Relaxed crystal structures

YSeF (P21/m), relaxed in r2SCANh:
{"group": "P2_1/m", "cell": {"a": 9.98, "b": 4.091, "c": 13.047, "beta": 104.99}, "sites": [["Y", "2e", 0.0399, 0.25, 0.3794], ["Y", "2e", 0.3767, 0.25, 0.8864], ["Y", "2e", 0.5448, 0.25, 0.3727], ["Y", "2e", 0.8818, 0.25, 0.8615], ["Se", "2e", 0.1598, 0.25, 0.9873], ["Se", "2e", 0.3291, 0.25, 0.4815], ["Se", "2e", 0.5852, 0.25, 0.7705], ["Se", "2e", 0.7579, 0.25, 0.265], ["F", "2e", 0.1006, 0.25, 0.2091], ["F", "2e", 0.5509, 0.25, 0.044], ["F", "2e", 0.9315, 0.25, 0.7031], ["F", "2e", 0.9849, 0.25, 0.5394]]}

YOF (R-3m), relaxed in r2SCANh:
{"group": "R-3m", "cell": {"a": 3.79, "c": 18.868}, "sites": [["Y", "6c", 0, 0, 0.2416], ["O", "6c", 0, 0, 0.1213], ["F", "6c", 0, 0, 0.3695]]}

TlY3F10 (Fm-3m), relaxed in r2SCANh:
{"group": "Fm-3m", "cell": {"a": 11.585}, "sites": [["Tl", "8c", 0.25, 0.25, 0.25], ["Y", "24e", 0.2403, 0, 0], ["F", "32f", 0.1104, 0.1104, 0.1104], ["F", "48i", 0.5, 0.3349, 0.3349]]}

Pb4Y3F17 (R-3), relaxed in r2SCANh:
{"group": "R-3", "cell": {"a": 10.771, "c": 19.849}, "sites": [["Y", "18f", 0.2454, 0.0537, 0.0844], ["Pb", "18f", 0.5212, 0.894, 0.0842], ["Pb", "6c", 0, 0, 0.2383], ["F", "18f", 0.2075, 0.9031, -0.0004], ["F", "18f", 0.1297, 0.1676, 0.118], ["F", "18f", 0.6255, 0.5282, 0.0506], ["F", "18f", 0.2977, 0.8831, 0.1249], ["F", "18f", 0.414, 0.2737, 0.1301], ["F", "6c", 0, 0, 0.3627], ["F", "3a", 0, 0, 0], ["F", "3b", 0, 0, 0.5]]}

LuSeF (P21/m), relaxed in r2SCANh:
{"group": "P2_1/m", "cell": {"a": 9.781, "b": 4.007, "c": 12.768, "beta": 104.73}, "sites": [["Lu", "2e", 0.0387, 0.25, 0.3797], ["Lu", "2e", 0.3781, 0.25, 0.8855], ["Lu", "2e", 0.544, 0.25, 0.373], ["Lu", "2e", 0.8835, 0.25, 0.8618], ["Se", "2e", 0.1614, 0.25, 0.9876], ["Se", "2e", 0.3287, 0.25, 0.4818], ["Se", "2e", 0.5878, 0.25, 0.7701], ["Se", "2e", 0.7576, 0.25, 0.2649], ["F", "2e", 0.0861, 0.25, 0.2048], ["F", "2e", 0.5487, 0.25, 0.0456], ["F", "2e", 0.9132, 0.25, 0.6943], ["F", "2e", 1.0195, 0.25, 0.5503]]}

Lu2SeF4 (R-3m), relaxed in r2SCAN:
{"group": "R-3m", "cell": {"a": 3.886, "c": 21.898}, "sites": [["Se", "3a", 0, 0, 0], ["Lu", "6c", 0, 0, 0.242], ["F", "6c", 0, 0, 0.1407], ["F", "6c", 0, 0, 0.4315]]}

Lu2SeF4 (P42/mnm), relaxed in r2SCANh:
{"group": "P4_2/mnm", "cell": {"a": 7.171, "c": 3.64}, "sites": [["Se", "2a", 0, 0, 0], ["Lu", "4f", 0.279, 0.279, 0], ["F", "8i", 0.5885, 0.1693, 0]]}

Pb2YF7 (C2/c), relaxed in r2SCANh:
{"group": "C2/c", "cell": {"a": 13.119, "b": 6.538, "c": 7.909, "beta": 123.77}, "sites": [["Pb", "8f", 0.3168, -0.0069, 0.7139], ["Y", "4e", 0, 0.0118, 0.25], ["F", "4e", 0, 0.3675, 0.25], ["F", "8f", 0.0835, 0.1393, 0.5776], ["F", "8f", 0.1935, 0.1163, 0.3657], ["F", "8f", 0.1308, 0.7555, 0.4583]]}

LuYSeF4 (R3m), relaxed in r2SCAN:
{"group": "R3m", "cell": {"a": 3.918, "c": 22.078}, "sites": [["Se", "3a", 0, 0, 0], ["Lu", "3a", 0, 0, 0.243], ["Y", "3a", 0, 0, 0.7592], ["F", "3a", 0, 0, 0.1425], ["F", "3a", 0, 0, 0.8617], ["F", "3a", 0, 0, 0.4325], ["F", "3a", 0, 0, 0.5695]]}

Yb2YF7 (C2/c), relaxed in r2SCANh:
{"group": "C2/c", "cell": {"a": 12.559, "b": 6.134, "c": 7.664, "beta": 121.93}, "sites": [["Yb", "8f", 0.3112, 0.9979, 0.7092], ["Y", "4e", 0, 0.0091, 0.25], ["F", "4e", 0, 0.3797, 0.25], ["F", "8f", 0.0892, 0.1582, 0.5859], ["F", "8f", 0.1988, 0.1176, 0.3598], ["F", "8f", 0.1361, 0.7471, 0.4784]]}

YbF2 (Fm-3m), no spin, relaxed in r2SCANh:
{"group": "Fm-3m", "cell": {"a": 5.551}, "sites": [["Yb", "4a", 0, 0, 0], ["F", "8c", 0.25, 0.25, 0.25]]}

Lu2SeF4 (R-3m), relaxed in r2SCANh:
{"group": "R-3m", "cell": {"a": 3.882, "c": 21.881}, "sites": [["Se", "3a", 0, 0, 0], ["Lu", "6c", 0, 0, 0.2419], ["F", "6c", 0, 0, 0.1407], ["F", "6c", 0, 0, 0.4316]]}

Pb2YF7 (P1), relaxed in r2SCANh:
{"group": "P1", "cell": {"a": 9.145, "b": 9.175, "c": 10.85, "alpha": 89.9, "beta": 75.19, "gamma": 84.07}, "sites": [["Y", "1a", 0.281, 0.972, 0.084], ["Y", "1a", 0.7139, 0.0207, 0.9113], ["Y", "1a", 0.1808, 0.0759, 0.7345], ["Y", "1a", 0.8526, 0.9208, 0.2483], ["Y", "1a", 0.9561, 0.2977, 0.0798], ["Y", "1a", 0.0654, 0.6711, 0.9144], ["Pb", "1a", 0.3898, 0.3464, 0.9158], ["Pb", "1a", 0.6337, 0.6409, 0.0718], ["Pb", "1a", 0.5308, 0.2439, 0.2329], ["Pb", "1a", 0.4861, 0.7448, 0.7563], ["Pb", "1a", 0.0616, 0.2221, 0.4037], ["Pb", "1a", 0.9563, 0.8066, 0.5805], ["Pb", "1a", 0.1712, 0.5986, 0.2377], ["Pb", "1a", 0.8519, 0.4144, 0.7294], ["Pb", "1a", 0.2754, 0.4686, 0.5663], ["Pb", "1a", 0.7403, 0.53, 0.4146], ["Pb", "1a", 0.6162, 0.1304, 0.578], ["Pb", "1a", 0.4014, 0.8614, 0.4032], ["F", "1a", 0.5274, 0.8611, 0.9607], ["F", "1a", 0.482, 0.1283, 0.0313], ["F", "1a", 0.3331, 0.0619, 0.2688], ["F", "1a", 0.6897, 0.9248, 0.7225], ["F", "1a", 0.639, 0.2134, 0.7985], ["F", "1a", 0.3845, 0.7738, 0.1895], ["F", "1a", 0.4078, 0.9604, 0.6206], ["F", "1a", 0.6131, 0.0246, 0.3668], ["F", "1a", 0.1065, 0.2586, 0.6171], ["F", "1a", 0.9101, 0.7258, 0.378], ["F", "1a", 0.864, -0.0041, 0.4552], ["F", "1a", 0.1509, 0.9852, 0.5431], ["F", "1a", 0.6656, 0.7419, 0.2883], ["F", "1a", 0.3571, 0.2489, 0.6979], ["F", "1a", 0.8892, 0.4999, 0.9598], ["F", "1a", 0.1347, 0.4789, 0.03], ["F", "1a", 0.9825, 0.4137, 0.2619], ["F", "1a", 0.0344, 0.5886, 0.7271], ["F", "1a", 0.2948, 0.5551, 0.7968], ["F", "1a", 0.7241, 0.4332, 0.1916], ["F", "1a", 0.2056, 0.6866, 0.4441], ["F", "1a", 0.8019, 0.3005, 0.5425], ["F", "1a", 0.7384, 0.6264, 0.6377], ["F", "1a", 0.2787, 0.3693, 0.3477], ["F", "1a", 0.5322, 0.3385, 0.447], ["F", "1a", 0.4777, 0.6483, 0.5419], ["F", "1a", 0.4375, 0.4622, 0.115], ["F", "1a", 0.5832, 0.5322, 0.8696], ["F", "1a", 0.3119, 0.0323, 0.8807], ["F", "1a", 0.7078, 0.9612, 0.1124], ["F", "1a", 0.1008, 0.904, 0.2498], ["F", "1a", 0.9313, 0.0587, 0.774], ["F", "1a", 0.1802, 0.2078, 0.1161], ["F", "1a", 0.8483, 0.7978, 0.8979], ["F", "1a", 0.2408, 0.7585, -0.0004], ["F", "1a", 0.7731, 0.2185, 0.0041], ["F", "1a", 0.0857, 0.2546, 0.8798], ["F", "1a", 0.9453, 0.7252, 0.1182], ["F", "1a", 0.1595, 0.8383, 0.7755], ["F", "1a", 0.8518, 0.1677, 0.2508], ["F", "1a", 0.0208, 0.0159, 1.0572], ["F", "1a", 0.0062, 0.476, 0.5017]]}

Pb2YF7 (I4), relaxed in r2SCANh:
{"group": "I4", "cell": {"a": 9.145, "c": 17.275}, "sites": [["Y", "8c", 0.3107, 0.8988, 0], ["Y", "2a", 0, 0, 0.8352], ["Pb", "2a", 0, 0, 0.1788], ["Pb", "2a", 0, 0, 0.503], ["Pb", "8c", 0.3845, 0.1932, 0.1659], ["Pb", "8c", 0.3818, 0.192, 0.839], ["F", "4b", 0, 0.5, 0.0729], ["F", "4b", 0, 0.5, 0.9267], ["F", "4b", 0, 0.5, 0.2488], ["F", "8c", 0.4118, 0.7165, 0.0793], ["F", "8c", 0.4135, 0.7171, 0.925], ["F", "8c", 0.1878, 0.0836, 0.7458], ["F", "8c", 0.21, 0.0941, 0.2666], ["F", "8c", 0.2759, 0.1419, -0.0018], ["F", "8c", 0.221, 0.9273, 0.8782], ["F", "8c", 0.2276, 0.9292, 0.1182], ["F", "2a", 0, 0, 0.9725]]}

Lu2SeF4 (P4/mbm), relaxed in r2SCAN:
{"group": "P4/mbm", "cell": {"a": 7.618, "c": 4.235}, "sites": [["Lu", "4g", 0.1777, 0.6777, 0], ["Se", "2a", 0, 0, 0], ["F", "4g", 0.3855, 0.8855, 0], ["F", "4h", 0.158, 0.658, 0.5]]}

Pb2YF7 (P1), relaxed in r2SCANh:
{"group": "P1", "cell": {"a": 9.143, "b": 9.098, "c": 10.845, "alpha": 65.02, "beta": 64.82, "gamma": 89.8}, "sites": [["Y", "1a", 0.301, 0.902, 0], ["Y", "1a", 0.1065, 0.2855, 0.0004], ["Y", "1a", 0.6835, 0.0985, -0.0029], ["Y", "1a", 0.9006, 0.6719, -0.0033], ["Y", "1a", 0.1831, 0.1727, 0.6386], ["Pb", "1a", 0.8354, 0.8232, 0.3379], ["Pb", "1a", 0.4963, 0.4973, -0.0041], ["Pb", "1a", 0.2182, 0.0225, 0.3236], ["Pb", "1a", 0.6491, 0.2104, 0.3196], ["Pb", "1a", 0.4578, 0.6435, 0.3191], ["Pb", "1a", 0.0302, 0.4539, 0.3157], ["Pb", "1a", 0.5494, 0.351, 0.6687], ["Pb", "1a", 0.9744, 0.5409, 0.6675], ["Pb", "1a", 0.776, 0.9654, 0.6679], ["Pb", "1a", 0.3561, 0.7684, 0.6731], ["F", "1a", 0.932, 0.4138, 0.1404], ["F", "1a", 0.4317, 0.9184, 0.1417], ["F", "1a", 0.0754, 0.5591, 0.8508], ["F", "1a", 0.5791, 0.0643, 0.8487], ["F", "1a", 0.7538, 0.2446, 0.4922], ["F", "1a", 0.2547, 0.7444, 0.4925], ["F", "1a", 0.3403, 0.6342, 0.1484], ["F", "1a", 0.2127, 0.336, 0.1497], ["F", "1a", 0.5105, 0.2061, 0.1507], ["F", "1a", 0.6409, 0.5006, 0.1491], ["F", "1a", 0.481, 0.7936, 0.8432], ["F", "1a", 0.3593, 0.4825, 0.8411], ["F", "1a", 0.6735, 0.3559, 0.839], ["F", "1a", 0.7997, 0.6643, 0.8403], ["F", "1a", 0.4504, 0.3352, 0.4802], ["F", "1a", 0.1764, 0.439, 0.4822], ["F", "1a", 0.0683, 0.1628, 0.4877], ["F", "1a", 0.3436, 0.0614, 0.4835], ["F", "1a", 0.945, 0.8212, 0.5273], ["F", "1a", 0.6427, 0.9333, 0.5277], ["F", "1a", 0.5298, 0.6353, 0.525], ["F", "1a", 0.8319, 0.5215, 0.5256], ["F", "1a", 0.315, 0.154, -0.0033], ["F", "1a", 0.8594, 0.256, 1.0067], ["F", "1a", 0.74, 0.855, 1.0062], ["F", "1a", 0.1365, 0.7159, 1.0062], ["F", "1a", 0.3332, 0.0515, 0.7583], ["F", "1a", 0.1949, 0.3205, 0.7577], ["F", "1a", 0.916, 0.1764, 0.769], ["F", "1a", 0.0584, 0.9014, 0.7693], ["F", "1a", 0.1206, 0.7915, 0.2513], ["F", "1a", 0.965, 0.1051, 0.2523], ["F", "1a", 0.6495, 0.9523, 0.2361], ["F", "1a", 0.8157, 0.6349, 0.2356], ["F", "1a", 0.0582, 0.0131, 1.026]]}
